Relaxed surfaces of K2Sn2O3 (P42/nnm)

Miller indices refer to the conventional cell with roughly a = 8.4 Å, c = 8.5 Å. A slab's termination, or an adsorbate's site, needn't be the most stable one. Unless it was free, the lattice is the bulk crystal's, which may come from another functional.

A (100) slab (16 K, 24 O and 16 Sn atoms), relaxed in r2SCAN with the first 28 atoms held:
56
Lattice="8.3701 0 0 0 8.5032 0 0 0 30.2976" pbc="T T F"
Sn 2.044 0.09 12.006
O 4.185 4.252 11.965
Sn 6.326 8.413 12.006
O 0 0 12.145
O 2.093 2.126 12.055
Sn 2.141 4.162 12.104
Sn 6.229 4.341 12.104
O 6.278 6.377 12.055
K 0 2.126 14.147
K 4.185 2.309 14.147
O 2.003 4.252 14.147
O 6.367 4.252 14.147
K 4.185 6.194 14.147
K 0 6.377 14.147
O 0 0 16.15
O 6.278 2.126 16.24
Sn 6.229 4.162 16.191
Sn 2.141 4.341 16.191
O 2.093 6.377 16.24
Sn 6.326 0.09 16.289
O 4.185 4.252 16.33
Sn 2.044 8.413 16.289
O 2.182 0 18.333
O 6.188 0 18.333
K 0 1.942 18.333
K 4.185 2.126 18.333
K 4.185 6.377 18.333
K 0 6.561 18.333
Sn 5.978 3.832 7.092
Sn 2.392 4.671 7.092
Sn 6.38 0.146 7.935
O 4.185 4.252 7.927
Sn 1.99 8.357 7.935
O 0 0 8.177
O 6.339 2.248 8.178
O 2.031 6.255 8.178
O 2.283 0.055 9.977
K 0 1.929 10.031
K 4.202 2.118 9.957
K 4.168 6.385 9.957
K 0 6.574 10.031
O 6.087 8.448 9.977
O 4.185 4.252 20.185
Sn 2.126 4.216 20.347
Sn 6.244 4.288 20.347
Sn 2.042 0.108 20.379
O 2.08 2.137 20.436
O 6.29 6.366 20.436
Sn 6.329 8.395 20.379
O 0 0 20.599
K 0.052 2.44 22.335
O 6.33 4.086 22.339
O 2.04 4.417 22.339
K 8.318 6.064 22.335
K 4.101 2.56 22.358
K 4.27 5.943 22.358

A (101) slab (16 K, 24 O and 16 Sn atoms), relaxed in r2SCAN with the first 22 atoms held:
56
Lattice="8.3701 0 0 0 11.9316 0 0 0 27.4901" pbc="T T F"
K 0 1.572 12.125
K 4.185 7.538 12.125
Sn 6.229 4.656 12.156
Sn 6.326 10.622 12.156
K 4.185 1.703 12.254
O 4.185 4.623 12.318
Sn 2.141 4.784 12.282
K 0 7.669 12.254
O 0 10.589 12.318
Sn 2.044 10.75 12.282
O 2.093 0.235 13.745
O 2.093 6.201 13.745
Sn 2.141 1.652 15.208
O 4.185 1.813 15.172
K 4.185 4.733 15.236
Sn 2.044 7.618 15.208
O 0 7.779 15.172
K 0 10.699 15.236
Sn 6.229 1.78 15.334
Sn 6.326 7.746 15.334
K 0 4.864 15.365
K 4.185 10.83 15.365
O 2.096 11.724 8.102
Sn 2.081 1.424 9.148
K 4.188 10.719 9.089
K 0.025 10.803 9.225
O 4.129 7.61 9.333
Sn 6.384 1.658 9.363
K 0.002 4.426 9.417
Sn 2.169 7.693 9.411
Sn 6.218 7.66 9.382
O 0.029 1.732 9.451
K 4.261 4.593 9.458
O 6.387 6.031 10.615
O 1.952 6.121 10.641
O 6.165 0.072 10.664
O 6.244 3.113 10.845
O 2.288 0.296 10.945
O 6.248 8.99 10.916
O 2.288 6.14 16.545
O 6.244 3.323 16.645
O 6.248 9.378 16.574
O 1.952 0.315 16.849
O 6.165 6.364 16.826
O 6.387 0.405 16.875
K 4.261 1.843 18.032
O 0.029 4.704 18.039
K 0.002 2.01 18.073
Sn 6.384 4.778 18.127
Sn 2.169 10.675 18.079
Sn 6.218 10.708 18.109
O 4.129 10.758 18.157
Sn 2.081 5.012 18.342
K 0.025 7.565 18.265
K 4.188 7.649 18.401
O 2.096 6.644 19.388

A (001) slab (16 K, 24 O and 16 Sn atoms), relaxed in r2SCAN with the first 28 atoms held:
56
Lattice="8.3701 0 0 0 8.3701 0 0 0 30.7139" pbc="T T F"
Sn 2.141 2.141 12.032
Sn 6.229 6.229 12.032
O 4.185 2.003 12.121
O 2.003 4.185 12.121
O 6.367 4.185 12.121
O 4.185 6.367 12.121
Sn 6.229 2.141 12.211
Sn 2.141 6.229 12.211
K 4.185 4.185 14.063
K 4.185 0 14.247
O 6.278 2.093 14.247
K 0 4.185 14.247
O 2.093 6.278 14.247
K 0 0 14.431
Sn 6.326 2.044 16.283
Sn 2.044 6.326 16.283
O 2.182 0 16.373
O 6.188 0 16.373
O 0 2.182 16.373
O 0 6.188 16.373
Sn 2.044 2.044 16.463
Sn 6.326 6.326 16.463
K 0 0 18.315
K 4.185 0 18.499
O 2.093 2.093 18.499
K 0 4.185 18.499
O 6.278 6.278 18.499
K 4.185 4.185 18.682
Sn 6.734 1.636 6.999
Sn 1.636 6.734 6.999
Sn 2.018 2.018 7.959
Sn 6.352 6.352 7.959
O 6.255 0.052 8.097
O 8.318 2.115 8.097
O 0.052 6.255 8.097
O 2.115 8.318 8.097
K 0 0 9.891
K 4.185 0 9.957
O 2.187 2.187 9.991
K 0 4.185 9.957
O 6.183 6.183 9.991
K 4.185 4.185 10.226
Sn 2.132 2.132 20.529
Sn 6.238 6.238 20.529
O 4.164 2.003 20.713
Sn 6.259 2.111 20.708
O 2.003 4.164 20.713
O 6.367 4.207 20.713
Sn 2.111 6.259 20.708
O 4.207 6.367 20.713
K 4.185 4.185 22.431
K 4.185 0 22.58
K 0 4.185 22.58
K 0 0 22.692
O 6.483 1.887 22.662
O 1.887 6.483 22.662

A (110) slab (16 K, 24 O and 16 Sn atoms), relaxed in r2SCAN with the first 18 atoms held:
56
Lattice="8.5032 0 0 0 11.8371 0 0 0 27.3283" pbc="T T F"
O 0 1.543 12.282
O 4.252 4.375 12.282
O 4.252 7.462 12.282
O 0 10.294 12.282
Sn 0.09 0 13.63
Sn 4.162 5.919 13.63
O 2.126 0 13.699
K 2.126 2.959 13.699
K 6.377 2.959 13.699
O 2.126 5.919 13.699
K 2.126 8.878 13.699
K 6.377 8.878 13.699
Sn 4.162 0 13.767
Sn 0.09 5.919 13.767
O 4.252 1.543 15.115
O 0 4.375 15.115
O 0 7.462 15.115
O 4.252 10.294 15.115
Sn 0.226 0 7.8
Sn 4.025 5.919 7.8
K 2.126 2.959 7.937
K 2.126 8.878 7.937
O 2.168 0 7.97
K 6.377 2.959 7.965
O 2.084 5.919 7.97
K 6.377 8.878 7.965
O 8.41 1.62 9.149
O 4.345 4.298 9.149
O 4.345 7.539 9.149
O 8.41 10.217 9.149
K 2.016 0 10.648
K 2.236 5.919 10.648
K 6.632 0 10.733
K 6.123 5.919 10.733
Sn 8.415 2.894 10.756
Sn 4.339 3.025 10.756
O 6.377 2.959 10.761
Sn 4.339 8.812 10.756
O 6.377 8.878 10.761
Sn 8.415 8.943 10.756
K 2.329 0 16.541
O 6.377 2.959 16.527
K 1.923 5.919 16.541
O 6.377 8.878 16.527
K 6.206 0 16.566
K 6.549 5.919 16.566
Sn 4.367 2.88 16.698
Sn 8.388 3.038 16.698
Sn 8.388 8.799 16.698
Sn 4.367 8.957 16.698
O 4.286 1.404 18.121
O 8.469 4.515 18.121
O 8.469 7.322 18.121
O 4.286 10.434 18.121
Sn 4.267 0 19.505
Sn 8.488 5.919 19.505

A (100) slab (32 K, 48 O and 32 Sn atoms), relaxed in r2SCAN with the first 44 atoms held:
112
Lattice="8.3701 0 0 0 17.0063 0 0 0 32.3002" pbc="T T F"
Sn 2.044 0.09 14.009
O 4.185 4.252 13.968
Sn 6.326 8.413 14.009
Sn 2.044 8.593 14.009
O 4.185 12.755 13.968
Sn 6.326 16.917 14.009
O 0 0 14.147
O 2.093 2.126 14.058
Sn 2.141 4.162 14.106
Sn 6.229 4.341 14.106
O 6.278 6.377 14.058
O 0 8.503 14.147
O 2.093 10.629 14.058
Sn 2.141 12.665 14.106
Sn 6.229 12.844 14.106
O 6.278 14.881 14.058
K 0 2.126 16.15
K 4.185 2.309 16.15
O 2.003 4.252 16.15
O 6.367 4.252 16.15
K 4.185 6.194 16.15
K 0 6.377 16.15
K 0 10.629 16.15
K 4.185 10.813 16.15
O 2.003 12.755 16.15
O 6.367 12.755 16.15
K 4.185 14.697 16.15
K 0 14.881 16.15
O 0 0 18.153
O 6.278 2.126 18.243
Sn 6.229 4.162 18.194
Sn 2.141 4.341 18.194
O 2.093 6.377 18.243
O 0 8.503 18.153
O 6.278 10.629 18.243
Sn 6.229 12.665 18.194
Sn 2.141 12.844 18.194
O 2.093 14.881 18.243
Sn 6.326 0.09 18.291
O 4.185 4.252 18.333
Sn 2.044 8.413 18.291
Sn 6.326 8.593 18.291
O 4.185 12.755 18.333
Sn 2.044 16.917 18.291
K 8.317 2.429 7.947
K 4.26 2.544 7.908
K 4.11 5.959 7.908
K 0.053 6.074 7.947
O 2.036 4.075 7.977
O 6.334 4.428 7.977
Sn 5.984 12.359 9.103
Sn 2.387 13.15 9.103
O 6.2 2.094 9.828
O 2.17 6.409 9.828
Sn 6.406 0.075 9.909
O 0.082 0.216 9.906
O 8.288 8.287 9.906
Sn 1.964 8.428 9.909
Sn 6.306 8.639 9.927
O 4.185 12.755 9.94
Sn 2.064 16.87 9.927
Sn 6.234 4.176 9.954
Sn 2.136 4.327 9.954
O 4.185 4.252 10.129
O 6.366 10.742 10.137
O 2.004 14.768 10.137
O 2.245 0.01 11.964
K 0.005 1.992 12.002
K 4.213 2.122 11.981
K 4.157 6.381 11.981
K 8.365 6.511 12.002
O 2.171 8.543 11.963
O 6.125 8.493 11.964
K 8.357 10.38 12.011
K 4.186 10.629 11.967
K 4.184 14.88 11.967
K 0.013 15.13 12.011
O 6.199 16.966 11.963
O 6.199 0.04 20.337
K 0.013 1.877 20.29
K 4.184 2.126 20.334
K 4.186 6.377 20.334
K 8.357 6.626 20.29
O 2.171 8.463 20.337
O 6.125 8.513 20.337
K 8.365 10.495 20.298
K 4.157 10.625 20.32
K 4.213 14.884 20.32
K 0.005 15.014 20.298
O 2.245 16.996 20.337
O 2.004 2.239 22.163
O 6.366 6.264 22.163
O 4.185 12.755 22.171
Sn 2.136 12.679 22.346
Sn 6.234 12.831 22.346
Sn 2.064 0.136 22.373
O 4.185 4.252 22.36
Sn 6.306 8.367 22.373
Sn 1.964 8.578 22.391
O 8.288 8.719 22.394
O 0.082 16.79 22.394
Sn 6.406 16.931 22.391
O 2.17 10.598 22.472
O 6.2 14.912 22.472
Sn 2.387 3.856 23.197
Sn 5.984 4.647 23.197
O 6.334 12.578 24.324
O 2.036 12.931 24.324
K 0.053 10.932 24.353
K 4.11 11.048 24.392
K 4.26 14.462 24.392
K 8.317 14.577 24.353
